Relaxed crystal structures

Ti3NbHg2C2 (P3m1), relaxed in r2SCAN:
{"group": "P3m1", "cell": {"a": 3.132, "c": 14.101}, "sites": [["Ti", "1a", 0, 0, 0], ["Ti", "1a", 0, 0, 0.3366], ["Ti", "1b", "1/3", "2/3", 0.4945], ["Nb", "1b", "1/3", "2/3", 0.8357], ["Hg", "1a", 0, 0, 0.6622], ["Hg", "1b", "1/3", "2/3", 0.1678], ["C", "1c", "2/3", "1/3", 0.4161], ["C", "1c", "2/3", "1/3", 0.9222]]}

Ti3VAl2C2 (P3m1), relaxed in r2SCAN:
{"group": "P3m1", "cell": {"a": 3.007, "c": 13.576}, "sites": [["Ti", "1a", 0, 0, 0], ["Ti", "1a", 0, 0, 0.3367], ["Ti", "1b", "1/3", "2/3", 0.5081], ["V", "1b", "1/3", "2/3", 0.8335], ["Al", "1a", 0, 0, 0.6759], ["Al", "1b", "1/3", "2/3", 0.1683], ["C", "1c", "2/3", "1/3", 0.4219], ["C", "1c", "2/3", "1/3", 0.9127]]}

V3CrAl2C2 (P3m1), relaxed in r2SCAN:
{"group": "P3m1", "cell": {"a": 2.879, "c": 13.08}, "sites": [["V", "1a", 0, 0, 0], ["V", "1a", 0, 0, 0.3298], ["V", "1b", "1/3", "2/3", 0.5025], ["Cr", "1b", "1/3", "2/3", 0.831], ["Al", "1a", 0, 0, 0.6678], ["Al", "1b", "1/3", "2/3", 0.1647], ["C", "1c", "2/3", "1/3", 0.4161], ["C", "1c", "2/3", "1/3", 0.9139]]}

V3CrAl2C2 (P3m1), no spin, relaxed in r2SCAN:
{"group": "P3m1", "cell": {"a": 2.875, "c": 12.954}, "sites": [["V", "1a", 0, 0, 0], ["V", "1a", 0, 0, 0.3323], ["V", "1b", "1/3", "2/3", 0.5064], ["Cr", "1b", "1/3", "2/3", 0.8331], ["Al", "1a", 0, 0, 0.6736], ["Al", "1b", "1/3", "2/3", 0.166], ["C", "1c", "2/3", "1/3", 0.4194], ["C", "1c", "2/3", "1/3", 0.9127]]}

TiV2MoC4 (P3m1), relaxed in r2SCAN:
{"group": "P3m1", "cell": {"a": 2.97, "c": 9.946}, "sites": [["C", "1a", 0, 0, 0], ["C", "1a", 0, 0, 0.2417], ["C", "1b", "1/3", "2/3", 0.4973], ["C", "1b", "1/3", "2/3", 0.7617], ["Mo", "1a", 0, 0, 0.6278], ["V", "1b", "1/3", "2/3", 0.1193], ["Ti", "1c", "2/3", "1/3", 0.3661], ["V", "1c", "2/3", "1/3", 0.8882]]}

TiNb2MoC4 (P3m1), relaxed in r2SCAN:
{"group": "P3m1", "cell": {"a": 3.081, "c": 10.395}, "sites": [["C", "1a", 0, 0, 0], ["C", "1a", 0, 0, 0.2631], ["C", "1b", "1/3", "2/3", 0.5027], ["C", "1b", "1/3", "2/3", 0.749], ["Mo", "1a", 0, 0, 0.626], ["Nb", "1b", "1/3", "2/3", 0.1303], ["Ti", "1c", "2/3", "1/3", 0.3788], ["Nb", "1c", "2/3", "1/3", 0.8802]]}

ScTiVMoC4 (P3m1), relaxed in r2SCAN:
{"group": "P3m1", "cell": {"a": 3.057, "c": 10.169}, "sites": [["C", "1a", 0, 0, 0], ["C", "1a", 0, 0, 0.2227], ["C", "1b", "1/3", "2/3", 0.4679], ["C", "1b", "1/3", "2/3", 0.7163], ["Mo", "1a", 0, 0, 0.5954], ["V", "1b", "1/3", "2/3", 0.101], ["Ti", "1c", "2/3", "1/3", 0.3425], ["Sc", "1c", "2/3", "1/3", 0.8515]]}

ScVMoCrC4 (P3m1), no spin, relaxed in r2SCAN:
{"group": "P3m1", "cell": {"a": 2.996, "c": 10.038}, "sites": [["C", "1a", 0, 0, 0], ["C", "1a", 0, 0, 0.2141], ["C", "1b", "1/3", "2/3", 0.4518], ["C", "1b", "1/3", "2/3", 0.711], ["Mo", "1a", 0, 0, 0.5852], ["Cr", "1b", "1/3", "2/3", 0.1075], ["V", "1c", "2/3", "1/3", 0.3325], ["Sc", "1c", "2/3", "1/3", 0.8527]]}

TiNbVMoC4 (P3m1), relaxed in r2SCAN:
{"group": "P3m1", "cell": {"a": 3.019, "c": 10.233}, "sites": [["C", "1a", 0, 0, 0], ["C", "1a", 0, 0, 0.2721], ["C", "1b", "1/3", "2/3", 0.518], ["C", "1b", "1/3", "2/3", 0.771], ["Mo", "1a", 0, 0, 0.6436], ["Nb", "1b", "1/3", "2/3", 0.1365], ["Ti", "1c", "2/3", "1/3", 0.3918], ["V", "1c", "2/3", "1/3", 0.8931]]}

TiV3Al2C2 (P3m1), relaxed in r2SCAN:
{"group": "P3m1", "cell": {"a": 2.919, "c": 13.301}, "sites": [["V", "1a", 0, 0, 0], ["V", "1a", 0, 0, 0.3237], ["V", "1b", "1/3", "2/3", 0.4905], ["Ti", "1b", "1/3", "2/3", 0.8249], ["Al", "1a", 0, 0, 0.652], ["Al", "1b", "1/3", "2/3", 0.162], ["C", "1c", "2/3", "1/3", 0.4073], ["C", "1c", "2/3", "1/3", 0.9171]]}

Ti3VAlSiC2 (P3m1), relaxed in r2SCAN:
{"group": "P3m1", "cell": {"a": 3.001, "c": 13.135}, "sites": [["Ti", "1a", 0, 0, 0], ["Ti", "1a", 0, 0, 0.3103], ["Ti", "1b", "1/3", "2/3", 0.4895], ["V", "1b", "1/3", "2/3", 0.8257], ["Al", "1a", 0, 0, 0.6633], ["Si", "1b", "1/3", "2/3", 0.1547], ["C", "1c", "2/3", "1/3", 0.4007], ["C", "1c", "2/3", "1/3", 0.9073]]}

TiMoC2 (P63/mmc), no spin, relaxed in r2SCAN:
{"group": "P6_3/mmc", "cell": {"a": 3.014, "c": 10.258}, "sites": [["Ti", "2a", 0, 0, 0], ["Mo", "2d", "1/3", "2/3", 0.75], ["C", "4f", "1/3", "2/3", 0.1234]]}
